Relaxed structures: Cmcm ScSi(001) on P63mc AlN(11-20)

4 cells of ScSi(001) on 3 of AlN(11-20), with [1-10] along [1-100]; the film is strained by +3.0% and −1.3% in the plane and +0.1% along its normal. The learned potential PET-MAD placed the film on the substrate, for up to three pairs of terminations. DFT then relaxed up to 6 Å on each side of the interface, with the rest of the substrate held and the rest of the film rigid, and the same atoms of each slab alone.

The interface (72 Al, 72 N, 28 Sc and 28 Si atoms), relaxed in r2SCAN+rVV10:
200
Lattice="0 5.3721 0 -14.9154 0 0 0 0 43.2" pbc="T T F"
N -11.808 0.896 6.532
N -6.837 0.896 6.532
N -1.865 0.896 6.532
N -14.293 4.478 6.533
N -9.321 4.478 6.533
N -4.349 4.478 6.533
Al -10.046 0.734 6.703
Al -5.074 0.734 6.703
Al -0.102 0.734 6.703
Al -12.53 4.64 6.7
Al -7.559 4.64 6.7
Al -2.587 4.64 6.7
Al -12.428 1.804 8.015
Al -7.456 1.804 8.015
Al -2.484 1.804 8.015
Al -9.943 3.568 8.014
Al -4.971 3.568 8.014
Al 0.001 3.568 8.014
N -14.324 1.79 8.052
N -9.353 1.79 8.052
N -4.381 1.79 8.052
N -11.838 3.582 8.05
N -6.867 3.582 8.05
N -1.895 3.582 8.05
N -11.853 0.905 9.608
Al -9.953 0.891 9.627
N -6.881 0.905 9.608
Al -4.981 0.891 9.627
N -1.909 0.905 9.608
Al -0.009 0.891 9.627
N -14.338 4.468 9.607
Al -12.438 4.482 9.626
N -9.366 4.468 9.607
Al -7.466 4.482 9.626
N -4.395 4.468 9.607
Al -2.494 4.482 9.626
N -14.333 1.79 11.16
Al -12.438 1.794 11.162
N -9.361 1.79 11.16
Al -7.466 1.794 11.162
N -4.39 1.79 11.16
Al -2.494 1.794 11.162
N -11.848 3.582 11.159
Al -9.952 3.579 11.162
N -6.876 3.582 11.159
Al -4.98 3.579 11.162
N -1.904 3.582 11.159
Al -0.009 3.579 11.162
N -11.849 0.895 12.709
Al -9.952 0.895 12.709
N -6.878 0.895 12.709
Al -4.98 0.895 12.709
N -1.906 0.895 12.709
Al -0.008 0.895 12.709
N -14.335 4.477 12.709
Al -12.438 4.477 12.709
N -9.364 4.477 12.709
Al -7.466 4.477 12.709
N -4.392 4.477 12.709
Al -2.494 4.477 12.709
N -14.335 1.791 14.259
Al -12.438 1.791 14.259
N -9.364 1.791 14.259
Al -7.466 1.791 14.259
N -4.392 1.791 14.259
Al -2.494 1.791 14.259
N -11.849 3.581 14.259
Al -9.952 3.581 14.259
N -6.878 3.581 14.259
Al -4.98 3.581 14.259
N -1.906 3.581 14.259
Al -0.008 3.581 14.259
N -11.849 0.895 15.81
Al -9.952 0.895 15.81
N -6.878 0.895 15.81
Al -4.98 0.895 15.81
N -1.906 0.895 15.81
Al -0.008 0.895 15.81
N -14.335 4.477 15.81
Al -12.438 4.477 15.81
N -9.364 4.477 15.81
Al -7.466 4.477 15.81
N -4.392 4.477 15.81
Al -2.494 4.477 15.81
N -14.335 1.791 17.361
Al -12.438 1.791 17.361
N -9.364 1.791 17.361
Al -7.466 1.791 17.361
N -4.392 1.791 17.361
Al -2.494 1.791 17.361
N -11.849 3.581 17.361
Al -9.952 3.581 17.361
N -6.878 3.581 17.361
Al -4.98 3.581 17.361
N -1.906 3.581 17.361
Al -0.008 3.581 17.361
N -11.847 0.91 18.919
Al -9.95 0.904 18.925
N -6.878 0.894 18.908
Al -4.98 0.891 18.914
N -1.908 0.883 18.913
Al -0.009 0.894 18.903
N -14.33 4.481 18.898
Al -12.431 4.49 18.911
N -9.365 4.479 18.926
Al -7.469 4.475 18.916
N -4.396 4.47 18.916
Al -2.497 4.465 18.914
N -14.333 1.798 20.446
Al -0.008 3.58 20.431
Al -12.432 1.825 20.46
N -9.364 1.803 20.48
Al -7.472 1.787 20.451
N -4.394 1.779 20.474
Al -2.5 1.764 20.468
N -11.848 3.616 20.475
Al -9.953 3.6 20.497
N -6.881 3.577 20.48
Al -4.98 3.569 20.461
N -1.902 3.551 20.452
N -1.912 0.829 22.015
N -6.864 0.873 21.98
Al -4.972 0.879 22.038
Al -0.023 0.899 21.981
N -11.836 0.96 22.027
Al -2.467 4.408 22.032
N -14.325 4.505 21.954
Al -12.429 4.545 22.02
Al -7.488 4.47 22.026
N -4.36 4.471 22
Al -9.942 0.94 22.072
N -9.378 4.502 22.068
Al -7.481 1.737 23.514
N -14.322 1.813 23.501
Al -12.436 1.903 23.529
N -1.866 3.44 23.527
Al -14.91 3.621 23.476
Al -4.872 3.568 23.52
Al -2.519 1.669 23.58
N -4.403 1.761 23.588
N -9.33 1.879 23.586
N -6.797 3.546 23.591
N -11.911 3.712 23.603
Al -9.986 3.643 23.695
Si -7.332 4.602 24.973
Si -0.064 0.947 25.05
Sc -9.313 0.86 25.502
Sc -12.682 4.515 25.537
Sc -5.276 1.719 25.619
Sc -1.754 3.55 25.632
Si -4.39 4.516 25.761
Si -11.821 1.825 25.889
Si -7.53 1.853 27.415
Sc -2.676 0.521 27.5
Sc -13.94 1.844 27.51
Si -3.759 3.065 27.506
Sc -10.132 3.193 27.547
Si -0.031 4.537 27.459
Si -11.202 0.347 27.553
Sc -6.437 4.507 27.59
Sc -9.096 0.519 29.343
Si -0.606 0.565 29.337
Sc -5.432 1.825 29.327
Si -8.069 3.236 29.337
Sc -1.645 3.213 29.333
Si -11.807 1.897 29.363
Sc -12.896 4.517 29.352
Si -4.332 4.608 29.366
Si -11.201 0.398 31.195
Sc -2.692 0.454 31.195
Si -7.472 1.741 31.195
Sc -13.879 1.797 31.195
Sc -10.15 3.14 31.195
Si -3.744 3.084 31.195
Si -0.015 4.427 31.195
Sc -6.421 4.483 31.195
Sc -9.11 0.456 33.006
Si -0.599 0.525 33.009
Sc -5.381 1.799 33.006
Si -11.786 1.868 33.009
Sc -1.652 3.142 33.006
Si -8.057 3.211 33.009
Sc -12.839 4.485 33.006
Si -4.328 4.554 33.009
Si -11.199 0.382 34.834
Si -7.47 1.724 34.834
Si -3.742 3.067 34.834
Si -0.013 4.41 34.834
Sc -2.679 0.428 34.882
Sc -13.865 1.771 34.882
Sc -10.137 3.114 34.882
Sc -6.408 4.457 34.882
Sc -9.137 0.519 36.617
Sc -5.408 1.862 36.617
Sc -1.68 3.205 36.617
Sc -12.866 4.548 36.617
Si -0.518 0.351 36.746
Si -11.705 1.694 36.746
Si -7.976 3.038 36.746
Si -4.247 4.381 36.746

The strained slab of Cmcm ScSi(001) alone (28 Sc and 28 Si atoms), relaxed in r2SCAN+rVV10:
56
Lattice="0 5.3721 0 -14.9154 0 0 0 0 25.6" pbc="T T F"
Si -0.542 0.416 7.185
Si -11.729 1.759 7.185
Si -8 3.102 7.185
Si -4.271 4.445 7.185
Sc -9.163 0.572 7.324
Sc -5.435 1.915 7.324
Sc -1.706 3.258 7.324
Sc -12.892 4.601 7.324
Si -11.233 0.457 9.104
Sc -2.695 0.475 9.079
Sc -13.881 1.818 9.079
Si -7.505 1.8 9.104
Si -3.776 3.143 9.104
Sc -10.152 3.161 9.079
Sc -6.424 4.504 9.079
Si -0.047 4.486 9.104
Sc -9.14 0.529 10.952
Si -0.63 0.608 10.962
Sc -5.411 1.872 10.952
Si -11.816 1.951 10.962
Sc -1.683 3.216 10.952
Si -8.088 3.294 10.962
Sc -12.869 4.558 10.952
Si -4.359 4.637 10.962
Si -11.221 0.442 12.802
Sc -2.712 0.498 12.802
Sc -13.899 1.841 12.802
Si -7.492 1.785 12.802
Si -3.764 3.128 12.802
Sc -10.17 3.184 12.802
Sc -6.441 4.527 12.802
Si -0.035 4.471 12.802
Sc -9.13 0.5 14.613
Si -0.619 0.569 14.616
Sc -5.401 1.843 14.613
Si -11.806 1.912 14.616
Sc -1.672 3.186 14.613
Si -8.077 3.255 14.616
Sc -12.859 4.529 14.613
Si -4.348 4.598 14.616
Si -11.219 0.425 16.441
Si -7.49 1.768 16.441
Si -3.762 3.111 16.441
Si -0.033 4.454 16.441
Sc -2.699 0.472 16.489
Sc -13.885 1.815 16.489
Sc -10.156 3.158 16.489
Sc -6.428 4.501 16.489
Sc -9.157 0.563 18.224
Sc -5.428 1.906 18.224
Sc -1.699 3.249 18.224
Sc -12.886 4.592 18.224
Si -0.538 0.395 18.353
Si -11.724 1.738 18.353
Si -7.996 3.081 18.353
Si -4.267 4.424 18.353
